Relaxed surfaces of BeCdGe2As4 (I-4)

Miller indices refer to the conventional cell with roughly a = 5.7 Å, c = 11.2 Å. A slab's termination, or an adsorbate's site, needn't be the most stable one. Unless it was free, the lattice is the bulk crystal's, which may come from another functional.

A (100) slab (16 As, 4 Be, 4 Cd and 8 Ge atoms), relaxed in r2SCAN:
32
Lattice="5.6592 0 0 0 11.1998 0 0 0 25.6969" pbc="T T F"
As 3.567 1.795 7.274
As 1.878 3.653 7.411
Ge 5.598 2.657 8.626
Cd 0.692 9.163 8.748
Ge 2.499 11.149 8.69
Be 2.578 5.033 9.039
As 4.438 4.378 9.896
As 1.537 6.868 9.909
As 4.235 10.003 10.097
As 1.107 1.256 10.219
Cd 2.824 2.854 11.324
Ge 2.907 8.367 11.354
Ge 0.057 5.667 11.493
Be 5.572 11.152 11.536
As 1.409 9.87 12.68
As 4.33 1.331 12.839
As 4.159 6.931 12.858
As 1.421 4.27 13.017
Ge 2.773 0.067 14.204
Be 2.917 5.552 14.161
Ge 5.582 2.767 14.343
Cd 0.006 8.454 14.373
As 1.722 6.856 15.478
As 4.254 4.403 15.6
As 1.292 1.268 15.788
As 4.051 9.978 15.801
Be 0.251 10.633 16.658
Cd 2.138 3.564 16.948
Ge 0.33 5.55 17.007
Ge 2.891 8.257 17.071
As 0.952 9.253 18.285
As 4.922 7.395 18.423

A (100) slab (16 As, 4 Be, 4 Cd and 8 Ge atoms), relaxed in r2SCAN:
32
Lattice="5.6592 0 0 0 11.1998 0 0 0 25.9824" pbc="T T F"
As 3.543 7.396 7.245
As 2.013 9.316 7.163
Cd 5.515 8.453 8.597
Ge 4.892 2.339 8.781
Be 3.119 6.185 9.02
Ge 2.381 10.7 9.027
As 4.455 4.502 9.82
As 1.085 1.28 10.123
As 1.441 7.006 10.213
As 4.232 9.94 10.418
Cd 2.876 2.847 11.264
Ge 0.029 5.647 11.646
Ge 2.81 8.407 11.667
Be 5.647 11.195 11.681
As 4.346 1.336 12.903
As 1.494 4.267 13.017
As 1.336 9.867 12.965
As 4.143 6.936 13.079
Ge 2.8 0.047 14.336
Ge 0.02 2.807 14.315
Be 2.842 5.595 14.302
Cd 5.612 8.447 14.718
As 4.257 4.34 15.564
As 1.389 1.406 15.769
As 1.745 6.88 15.859
As 4.034 10.102 16.163
Be 5.37 0.585 16.962
Ge 0.449 5.1 16.955
Ge 3.597 7.939 17.202
Cd 2.973 2.853 17.385
As 4.945 1.796 18.737
As 0.816 3.716 18.82

A (121) slab (20 As, 5 Be, 5 Cd and 10 Ge atoms), relaxed in r2SCAN with the first 15 atoms held:
40
Lattice="6.8827 0 0 0.097 10.5554 0 0 0 26.4508" pbc="T T F"
As 2.501 8.282 11.102
Ge 3.441 2.276 11.51
As 1.105 1.697 11.855
Ge 2.327 6.047 12.127
As 0.059 5.196 12.585
Cd 1.212 9.818 12.744
As 5.641 9.012 12.967
Be 6.883 3.034 13.362
As 4.731 2.257 13.571
Ge 5.768 6.805 13.979
As 3.432 6.227 14.324
Ge 4.556 0.021 14.596
As 2.385 9.726 15.054
Cd 3.441 3.793 15.213
As 0.988 2.987 15.435
Ge 4.729 6.603 7.52
As 2.25 6.553 7.563
As 0.843 10.389 7.903
As 0.107 3.578 8.241
Cd 3.132 0.505 8.272
Be 1.87 4.713 8.851
Ge 1.19 8.191 9.015
As 5.689 7.77 9.439
Ge 0.126 1.587 9.585
Cd 5.95 5.167 10.088
As 4.757 0.675 10.188
As 3.386 4.501 10.522
Be 4.634 9.03 10.936
Be 2.398 7.571 15.893
As 0.218 6.848 16.113
Ge 1.128 0.858 16.537
As 5.613 0.162 16.841
Ge 0.183 4.542 17.02
Cd 5.293 8.169 17.434
As 4.85 3.782 17.577
Be 4.241 1.713 17.708
As 2.923 7.558 18.192
Ge 3.201 5.256 18.321
As 2.234 1.474 18.652
As 1.428 3.813 19.077

A (110) slab (12 As, 3 Be, 3 Cd and 6 Ge atoms), relaxed in r2SCAN with the first 8 atoms held:
24
Lattice="6.8827 0 0 -2.2296 6.5116 0 0 0 24.585" pbc="T T F"
As 4.595 4.217 11.192
Be 0 0 11.293
Ge 2.327 3.256 11.293
As 2.152 0.799 11.394
As 5.777 0.666 13.194
Ge 3.441 0 13.293
Cd -1.115 3.256 13.293
As 1.339 4.086 13.393
As 2.233 0.95 6.769
As 4.631 3.973 7.224
Ge -1.856 6.389 7.745
Be 2.551 2.96 7.763
Cd 3.265 0.068 9.091
As 1.215 3.958 9.231
Ge 5.766 3.223 9.263
As 5.784 0.792 9.442
As 2.258 0.974 15.199
Be 2.263 3.27 15.337
Ge 4.655 6.502 15.282
As 4.456 4.044 15.472
Ge -0.717 3.086 16.82
Cd 1.474 6.258 16.939
As 6.047 0.779 17.424
As 1.413 3.748 17.426

A (103) slab (32 As, 8 Be, 8 Cd and 16 Ge atoms), relaxed in r2SCAN with the first 22 atoms held:
64
Lattice="10.5558 0 0 3.034 10.9041 0 0 0 26.8451" pbc="T T F"
As 7.344 5.152 11.381
As 8.861 10.604 11.381
Cd 8.185 0.66 11.864
Cd 9.702 6.112 11.864
As 11.378 4.176 12.271
As 12.895 9.628 12.271
Be 2.908 5.065 12.643
Be 4.425 10.517 12.643
As 4.387 3.332 12.938
As 5.904 8.784 12.938
Ge 6.668 4.019 13.423
Ge 8.185 9.471 13.423
As 8.116 2.148 13.985
As 9.633 7.6 13.985
Ge 10.429 2.972 14.202
Ge 11.946 8.424 14.202
As 1.276 0.966 14.497
As 2.793 6.418 14.497
Cd 3.634 1.926 14.981
Cd 5.151 7.378 14.981
As 6.827 5.442 15.387
As 8.344 10.894 15.387
As 9.764 10.245 7.571
Ge 4.807 0.682 7.951
As 7.791 5.764 7.969
As 11.541 3.956 8.107
As 2.889 9.445 8.139
Ge 8.75 0.266 8.498
Ge 10.082 5.82 8.63
Cd 5.422 10.196 8.606
Cd 3.362 4.564 8.93
As 7.078 7.95 9.02
As 5.305 2.798 9.074
Be 7.298 3.966 9.488
Be 8.927 9.203 9.562
As 8.851 2.244 9.799
As 10.574 7.712 9.942
Ge 11.216 2.767 10.277
Ge 2.372 8.273 10.268
As 2.11 0.818 10.776
As 3.709 6.319 10.804
Ge 4.396 1.712 11.131
Ge 6.017 7.167 11.09
Be 7.416 0.85 15.771
Be 8.865 6.325 15.779
As 10.413 4.645 16.085
As 11.868 10.001 16.11
Ge 3.594 10.843 16.622
Ge 2.146 5.412 16.656
As 5.026 8.946 17
As 3.651 3.508 17.105
Ge 7.357 9.547 17.264
Ge 5.972 4.299 17.363
As 7.365 2.237 17.662
As 8.419 7.383 17.761
Cd 9.901 2.87 17.909
Cd 11.098 8.479 18.236
Be 2.996 1.749 18.286
Be 4.519 7.256 18.273
As 0.915 1.062 18.718
As 2.377 6.628 18.716
Ge 6.698 0.206 18.775
As 6.447 6.176 18.916
As 4.337 0.17 19.16

A (103) slab (16 As, 4 Be, 4 Cd and 8 Ge atoms), relaxed in r2SCAN with the first 13 atoms held:
32
Lattice="5.6592 0 0 -2.8296 10.1695 0 0 0 26.3604" pbc="T T F"
As 4.244 1.797 10.869
Ge 2.83 3.805 11.085
As -1.273 5.694 11.381
Cd 2.83 7.709 11.864
As -1.414 9.842 12.271
Be 0 1.443 12.643
As 1.273 3.333 12.938
Ge 0 5.347 13.423
As 1.414 7.243 13.985
Ge 0 9.251 14.202
As 4.386 0.97 14.497
Cd 2.83 2.985 14.981
As -1.414 5.118 15.387
As -1.182 6.575 7.57
Ge 3.694 4.339 7.899
As 1.497 0.182 8.14
Ge 3.102 8.316 8.522
Cd 0.022 2.289 8.753
As 1.56 4.423 9.075
Be 0.042 6.101 9.527
As 1.156 8.057 9.843
Ge -0.08 10.149 10.271
Be 2.864 6.859 15.77
As -1.497 8.743 16.165
Ge -0.085 0.599 16.641
As 1.261 2.57 17.039
Ge -0.053 4.625 17.33
As 1.881 6.152 17.725
Cd 0.511 8.559 18.014
Be 3.086 2.516 18.234
As 4.342 0.675 18.707
As 3.641 4.64 18.899

A (001) slab (24 As, 6 Be, 6 Cd and 12 Ge atoms), relaxed in r2SCAN with the first 24 atoms held:
48
Lattice="5.6592 0 0 0 11.3184 0 0 0 31.1797" pbc="T T F"
Ge 0 0 11.503
Be 2.83 2.83 11.503
Ge 0 5.659 11.503
Be 2.83 8.489 11.503
As 1.557 1.414 12.79
As 4.102 4.245 12.79
As 1.557 7.073 12.79
As 4.102 9.904 12.79
Ge 2.83 0 14.303
Cd 0 2.83 14.303
Ge 2.83 5.659 14.303
Cd 0 8.489 14.303
As 4.244 1.273 15.817
As 1.416 4.386 15.817
As 4.244 6.932 15.817
As 1.416 10.046 15.817
Be 0 0 17.103
Ge 2.83 2.83 17.103
Be 0 5.659 17.103
Ge 2.83 8.489 17.103
As 1.273 1.416 18.39
As 4.386 4.244 18.39
As 1.273 7.075 18.39
As 4.386 9.903 18.39
As 1.857 1.991 7.041
As 3.842 3.503 7.001
Ge 0.011 2.775 8.591
Cd 2.578 0.184 8.745
Cd 3.151 5.268 8.732
Ge 4.96 9.158 8.981
As 4.225 7.182 10.136
As 4.307 1.503 10.199
As 1.323 4.116 10.192
As 1.351 9.706 10.184
Cd 2.835 0.002 19.928
Ge 0.03 2.86 19.87
Ge 5.637 8.463 19.865
Cd 2.818 5.64 19.985
As 4.389 1.537 21.38
As 1.379 9.694 21.383
As 4.336 7.18 21.469
As 1.348 4.025 21.563
Be 2.608 2.284 22.383
Be 3.224 8.972 22.375
Ge 0.778 6.189 22.579
Ge 0.062 11.282 22.75
As 2.006 0.891 23.998
As 3.761 10.384 23.995

A (100) slab (24 As, 6 Be, 6 Cd and 12 Ge atoms), relaxed in r2SCAN with the first 20 atoms held:
48
Lattice="5.6592 0 0 0 11.1998 0 0 0 31.356" pbc="T T F"
As 1.416 9.913 12.706
As 4.386 1.286 12.849
As 4.102 6.886 12.848
As 1.414 4.313 12.99
Ge 2.83 0 14.263
Ge 0 2.8 14.263
Be 2.83 5.6 14.263
Cd 0 8.4 14.263
As 4.245 4.313 15.536
As 1.273 1.286 15.677
As 1.557 6.886 15.679
As 4.244 9.913 15.82
Be 0 0 17.093
Cd 2.83 2.8 17.093
Ge 0 5.6 17.093
Ge 2.83 8.4 17.093
As 1.416 9.913 18.366
As 4.386 1.286 18.508
As 4.102 6.886 18.507
As 1.414 4.313 18.65
As 3.568 1.78 7.277
As 1.877 3.643 7.404
Ge 5.6 2.647 8.619
Cd 0.691 9.167 8.739
Ge 2.503 11.149 8.706
Be 2.559 5.021 9.041
As 4.413 4.346 9.889
As 1.512 6.869 9.902
As 4.235 9.98 10.101
As 1.115 1.268 10.227
Cd 2.85 2.824 11.382
Ge 2.869 8.37 11.367
Ge 0.018 5.656 11.467
Be 5.583 11.146 11.517
Be 2.906 5.546 19.839
Ge 2.811 0.056 19.889
Ge 5.619 2.771 19.989
Cd 5.639 8.424 19.974
As 1.714 6.868 21.129
As 4.254 4.38 21.255
As 1.317 1.269 21.454
As 4.075 9.946 21.467
Be 0.271 10.621 22.315
Cd 2.138 3.567 22.617
Ge 0.326 5.549 22.65
Ge 2.889 8.247 22.737
As 0.953 9.243 23.952
As 4.921 7.38 24.079
